Relaxed surfaces of FeAsSe (P21/c)

Miller indices refer to the conventional cell with roughly a = 5.9 Å, b = 5.8 Å, c = 5.9 Å, beta = 114.1°. A slab's termination, or an adsorbate's site, needn't be the most stable one. Unless it was free, the lattice is the bulk crystal's, which may come from another functional.

A (100) slab (8 As, 8 Fe and 8 Se atoms), relaxed in r2SCAN with the first 12 atoms held:
24
Lattice="5.8381 0 0 0 5.9366 0 0 0 23.3123" pbc="T T F"
As 5.043 1.058 9.717
As 3.714 4.026 9.717
Fe 2.918 1.874 10.438
Fe 0.001 4.842 10.438
Se 0.767 2.7 10.81
Se 2.152 5.668 10.81
Se 3.686 2.562 12.502
Se 5.071 5.531 12.502
Fe 2.921 0.42 12.874
Fe 5.837 3.389 12.874
As 0.795 1.236 13.596
As 2.124 4.205 13.596
Se 5.073 2.718 7.05
Se 3.684 5.686 7.05
Fe 5.783 0.583 7.728
Fe 2.974 3.551 7.728
As 2.091 1.425 7.96
As 0.828 4.393 7.96
As 3.747 0.87 15.352
As 5.01 3.838 15.352
Fe 0.055 1.712 15.585
Fe 2.864 4.68 15.585
Se 2.154 2.545 16.262
Se 0.765 5.513 16.262

A (001) slab (8 As, 8 Fe and 8 Se atoms), relaxed in r2SCAN with the first 12 atoms held:
24
Lattice="5.8381 0 0 0 5.8969 0 0 0 23.7327" pbc="T T F"
As 0.795 4.77 9.804
Se 2.152 1.618 10.107
Fe 2.921 3.788 10.275
Fe 0.001 0.954 10.723
Se 5.071 3.124 10.892
As 3.714 5.869 11.194
As 2.124 3.615 12.539
Se 0.767 0.463 12.841
Fe 5.837 2.633 13.01
Fe 2.918 5.696 13.457
Se 3.686 1.969 13.626
As 5.043 4.714 13.928
Se 0.681 2.991 7.233
As 2.011 0.192 7.308
Fe 5.836 5.139 7.795
Fe 2.787 2.174 8.048
Se 3.639 4.347 8.059
As 4.952 1.342 8.187
As 0.887 2.246 15.546
Fe 3.052 1.413 15.684
Se 2.199 5.137 15.673
Fe 0.002 4.346 15.938
As 3.827 3.395 16.425
Se 5.157 0.596 16.5

A (010) slab (8 As, 8 Fe and 8 Se atoms), relaxed in r2SCAN:
24
Lattice="5.8969 0 0 -2.3098 5.4688 0 0 0 24.4872" pbc="T T F"
Se 3.183 1.78 7.026
As -1.459 4.913 7.113
Fe 1.081 1.597 7.984
Fe 2.631 3.786 7.99
As 4.805 0.666 8.589
Se 0.436 3.712 8.553
Se 1.642 0.967 10.04
As 3.635 3.388 10.002
Fe 3.809 1.133 10.791
Fe -0.198 4.325 10.781
Se 1.978 4.48 11.546
As -0.019 2.065 11.587
Se 3.133 1.746 12.941
As -1.174 4.799 12.901
Fe 0.957 1.591 13.706
Fe 2.654 3.868 13.696
Se 0.487 3.702 14.447
As 4.79 0.654 14.485
Se 1.591 0.978 15.934
As 3.65 3.401 15.898
Fe 3.786 1.051 16.498
Fe -0.074 4.332 16.503
As -0.304 2.178 17.375
Se 2.028 4.514 17.461

A (11-1) slab (12 As, 12 Fe and 12 Se atoms), relaxed in r2SCAN:
36
Lattice="6.5403 0 0 -3.2343 7.6418 0 0 0 25.3291" pbc="T T F"
Se -0.729 6.055 6.675
As 1.58 6.134 7.189
Se 4.868 3.325 8.535
As 1.933 3.582 8.544
Fe 0.07 4.798 8.519
Fe 0.081 7.321 8.473
Se 1.58 1.104 8.984
As 4.871 0.967 9.449
Se 3.362 6.081 9.884
As -0.049 5.984 10.389
Fe 1.847 4.494 10.693
Fe 0.199 0.66 10.775
Fe -1.838 4.377 10.77
Fe 2.994 0.636 10.851
As 0.052 2.991 11.244
Se 3.181 2.834 11.552
As 4.936 0.401 12.334
Se 1.506 0.165 12.557
Se 1.728 5.574 12.772
As -1.702 5.337 12.995
Se 0.053 2.904 13.777
As 3.182 2.748 14.085
Fe 0.241 5.103 14.478
Fe 1.387 1.245 14.636
Fe 5.072 1.361 14.56
Fe 3.036 5.079 14.554
As 0.049 7.397 14.94
Se 3.178 7.3 15.445
As -1.637 4.771 15.88
Se 1.655 4.635 16.346
Fe 3.164 0.941 16.81
As 1.301 2.156 16.785
Se 4.907 2.414 16.794
Fe -0.081 6.06 16.856
As -1.58 7.247 18.14
Se 0.729 7.326 18.654
